Relaxed structures: Ti(0001) on LaOCl(001) (matlockite structure)

The metal film is strained to fit the substrate, and the learned potential PET-MAD placed it. DFT then relaxed the substrate's upper half and the film's two nearest planes, with the rest of the film rigid.

The strained film alone (48 Ti atoms), relaxed in r2SCAN+rVV10:
48
Lattice="4.1015 4.1015 0 -8.203 12.3046 0 0 0 32.4251" pbc="T T F"
Ti -4.086 10.212 19.551
Ti 0.704 1.322 19.766
Ti 0.008 4.06 19.848
Ti -0.675 6.81 19.788
Ti -1.391 9.565 19.849
Ti 2.754 3.375 19.909
Ti -2.715 4.762 19.907
Ti 2.081 6.123 19.87
Ti -3.408 7.532 19.893
Ti -6.765 10.923 19.882
Ti -2.034 12.257 19.934
Ti -4.794 12.894 19.869
Ti 0.555 5.575 22.039
Ti -5.525 9.719 22.028
Ti -3.584 11.667 22.039
Ti 1.223 2.822 22.061
Ti -1.498 3.529 22.087
Ti 3.311 4.909 22.065
Ti -2.15 6.293 22.07
Ti -0.155 8.288 22.059
Ti -2.884 9.04 22.072
Ti -0.775 11.022 22.096
Ti -6.326 12.458 22.102
Ti -4.184 14.42 22.051
Ti 0.652 1.379 24.52
Ti 2.703 3.429 24.52
Ti -0.032 4.113 24.52
Ti -2.766 4.796 24.52
Ti 2.019 6.164 24.52
Ti -0.715 6.847 24.52
Ti -3.45 7.531 24.52
Ti -1.399 9.582 24.52
Ti -4.133 10.265 24.52
Ti -6.868 10.949 24.52
Ti -2.083 12.316 24.52
Ti -4.817 12.999 24.52
Ti 1.108 2.974 26.833
Ti -1.627 3.657 26.833
Ti 3.158 5.024 26.833
Ti 0.424 5.708 26.833
Ti -2.31 6.392 26.833
Ti -0.26 8.442 26.833
Ti -2.994 9.126 26.833
Ti -5.728 9.809 26.833
Ti -0.943 11.177 26.833
Ti -3.678 11.86 26.833
Ti -6.412 12.544 26.833
Ti -4.361 14.594 26.833

The substrate's slab alone (20 Cl, 20 La and 20 O atoms), relaxed in r2SCAN+rVV10:
60
Lattice="4.1015 4.1015 0 -8.203 12.3046 0 0 0 32.4251" pbc="T T F"
Cl -2.052 4.1 5.5
Cl 2.05 4.1 5.5
Cl -2.052 8.202 5.5
Cl -6.153 12.303 5.5
Cl -2.052 12.303 5.5
La -0.002 2.05 6.896
La -0.001 6.151 6.896
La -4.103 10.253 6.896
La -0.002 10.253 6.896
La -4.103 14.354 6.896
O 2.049 2.05 8.108
O -0.002 4.1 8.108
O 4.1 4.1 8.108
O -2.053 6.151 8.108
O 2.049 6.151 8.108
O -4.103 8.202 8.108
O -0.002 8.202 8.108
O -6.154 10.253 8.108
O -2.052 10.253 8.108
O -4.103 12.303 8.108
La -2.052 4.1 9.319
La 2.049 4.1 9.319
La -2.052 8.202 9.319
La -6.154 12.303 9.319
La -2.052 12.303 9.319
Cl 0 2.051 10.651
Cl -4.101 6.152 10.651
Cl 0 6.152 10.651
Cl -4.101 10.254 10.651
Cl -4.101 14.355 10.651
Cl -2.051 4.101 12.461
Cl 2.051 4.101 12.461
Cl -2.051 8.203 12.461
Cl -6.152 12.305 12.461
Cl -2.051 12.305 12.461
La -0.002 2.05 13.79
La -0.001 6.152 13.79
La -4.103 10.253 13.79
La -0.002 10.253 13.79
La -4.103 14.355 13.79
O 2.049 2.05 15.001
O -0.002 4.101 15
O 4.1 4.101 15
O -2.053 6.151 15.001
O 2.049 6.151 15.001
O -4.103 8.202 15
O -0.002 8.202 15
O -6.154 10.253 15.001
O -2.053 10.253 15.001
O -4.103 12.304 15
La -2.052 4.101 16.211
La 2.049 4.101 16.211
La -2.052 8.202 16.211
La -6.154 12.304 16.211
La -2.052 12.304 16.211
Cl -0.001 2.05 17.608
Cl -0.001 6.151 17.608
Cl -4.103 10.253 17.608
Cl -0.001 10.253 17.608
Cl -4.103 14.354 17.608

The strained film alone (48 Ti atoms), relaxed in r2SCAN+rVV10:
48
Lattice="4.1015 4.1015 0 -8.203 12.3046 0 0 0 32.4251" pbc="T T F"
Ti 0.689 1.319 19.862
Ti 2.739 3.369 19.861
Ti 0.005 4.053 19.862
Ti -2.729 4.737 19.861
Ti 2.056 6.104 19.862
Ti -0.679 6.787 19.862
Ti -3.413 7.471 19.862
Ti -1.362 9.522 19.862
Ti -4.097 10.205 19.862
Ti -6.831 10.889 19.861
Ti -2.046 12.256 19.861
Ti -4.78 12.94 19.862
Ti 1.206 2.85 22.08
Ti -1.528 3.534 22.08
Ti 3.257 4.901 22.08
Ti 0.523 5.585 22.08
Ti -2.212 6.268 22.08
Ti -0.161 8.319 22.08
Ti -2.895 9.002 22.08
Ti -5.63 9.686 22.08
Ti -0.845 11.053 22.08
Ti -3.579 11.737 22.08
Ti -6.313 12.42 22.08
Ti -4.263 14.471 22.08
Ti 0.632 1.372 24.533
Ti 2.682 3.422 24.533
Ti -0.052 4.106 24.533
Ti -2.786 4.79 24.533
Ti 1.999 6.157 24.533
Ti -0.735 6.84 24.533
Ti -3.47 7.524 24.533
Ti -1.419 9.575 24.533
Ti -4.153 10.258 24.533
Ti -6.888 10.942 24.533
Ti -2.103 12.309 24.533
Ti -4.837 12.993 24.533
Ti 1.087 2.967 26.846
Ti -1.647 3.65 26.846
Ti 3.138 5.017 26.846
Ti 0.404 5.701 26.846
Ti -2.33 6.385 26.846
Ti -0.28 8.435 26.846
Ti -3.014 9.119 26.846
Ti -5.748 9.803 26.846
Ti -0.963 11.17 26.846
Ti -3.698 11.853 26.846
Ti -6.432 12.537 26.846
Ti -4.381 14.588 26.846
